Relaxed surfaces of Re24TaGa4 (I-43m)

Miller indices refer to the conventional cell with roughly a = 9.6 Å. A slab's termination, or an adsorbate's site, needn't be the most stable one. Unless it was free, the lattice is the bulk crystal's, which may come from another functional.

A (310) slab (16 Ga, 96 Re and 4 Ta atoms), relaxed in r2SCAN:
116
Lattice="9.5657 0 0 -4.7829 15.1248 0 0 0 28.1842" pbc="T T F"
Ga 7.862 4.858 7.607
Re 0.874 3.949 7.925
Re 5.203 5.048 8.07
Re 3.333 3.264 8.326
Re 2.716 5.734 8.509
Ga 1.694 8.219 8.53
Re 6.156 2.802 8.899
Re 4.417 7.732 8.885
Re 3.83 10.272 8.914
Re 6.868 7.045 9.05
Ta 0.045 6.078 9.442
Re 8.201 0.746 9.499
Re -0.731 3.147 9.516
Re 5.69 12.047 9.479
Re 1.35 1.329 9.614
Re -0.803 8.841 9.605
Re 5.719 0.021 9.752
Re 1.366 10.546 9.827
Re 6.132 9.486 10.091
Re -1.408 11.28 10.056
Ga -1.707 14.085 10.104
Re 3.963 1.665 10.177
Re 6.875 4.843 10.203
Re 4.341 4.448 10.482
Ga 1.706 3.903 10.589
Re 0.702 12.789 10.745
Re -4.356 14.248 10.737
Re 2.765 6.66 10.783
Re 3.421 12.025 10.975
Re 3.472 9.184 11.051
Re 5.298 6.994 11.254
Re 0.914 8.338 11.307
Re 2.695 14.427 11.411
Ga 6.444 2.116 11.504
Ga -1.591 7.076 11.657
Re -0.44 1.683 11.826
Re -3.506 11.739 11.843
Re -0.828 4.305 11.874
Re 2.059 1.123 12.011
Re -1.405 9.755 12.17
Re 3.907 2.846 12.541
Re 0.908 5.985 12.452
Re 1.331 10.581 12.459
Ta -0.074 15.099 12.485
Re -0.961 12.264 12.563
Re 6.156 4.603 12.705
Re 5.664 9.117 12.751
Re 3.496 5.365 12.978
Re -2.765 13.988 13.113
Re 1.397 3.382 13.27
Re 3.851 10.781 13.268
Re 4.338 13.412 13.43
Ga 3.097 8.01 13.547
Re 7.479 0.519 13.639
Ga 1.599 13.012 13.6
Re 0.378 8.259 13.892
Re 5.682 6.784 13.963
Re 8.23 3.116 14.065
Re -1.336 5.959 14.119
Re 5.682 2.291 14.221
Re 0.378 0.816 14.292
Re -2.087 8.556 14.545
Ga 3.097 1.065 14.638
Ga -3.184 11.188 14.584
Re -0.445 10.788 14.754
Re 1.397 5.693 14.914
Re -0.931 13.419 14.916
Re 2.018 10.212 15.071
Re 3.496 3.71 15.206
Re 0.881 15.083 15.433
Re 6.156 4.472 15.479
Re 3.907 6.229 15.643
Re 3.822 11.936 15.621
Re 0.908 3.09 15.732
Ta 4.709 9.101 15.7
Re -3.452 13.619 15.725
Re 3.377 14.444 16.014
Re 2.059 7.952 16.173
Re -0.828 4.77 16.31
Re 1.277 12.46 16.342
Re -0.44 7.392 16.358
Ga 7.974 1.999 16.527
Ga 6.444 6.959 16.681
Re -2.088 9.773 16.773
Re 0.914 0.737 16.877
Re 5.298 2.081 16.93
Re -1.311 15.016 17.133
Re -1.361 12.174 17.209
Re 2.765 2.415 17.401
Re 0.427 9.952 17.447
Re 5.485 11.41 17.439
Ga 1.706 5.172 17.595
Re 4.341 4.627 17.702
Re 6.875 4.232 17.981
Re 3.963 7.41 18.007
Ga 3.076 10.115 18.08
Re 3.375 12.92 18.128
Re 1.349 14.713 18.093
Re 5.719 9.053 18.432
Re -3.417 13.654 18.357
Re 8.762 0.234 18.579
Re 1.35 7.746 18.57
Ta 0.045 2.997 18.743
Re -0.731 5.927 18.669
Re -1.364 8.329 18.685
Re 0.907 12.153 18.705
Re 6.868 2.03 19.134
Re 4.417 1.342 19.3
Re 6.156 6.273 19.285
Re -0.953 13.927 19.27
Ga 1.694 0.855 19.654
Re 2.716 3.341 19.675
Re 3.333 5.81 19.858
Re 5.203 4.027 20.114
Re 0.874 5.126 20.259
Ga 7.862 4.216 20.577
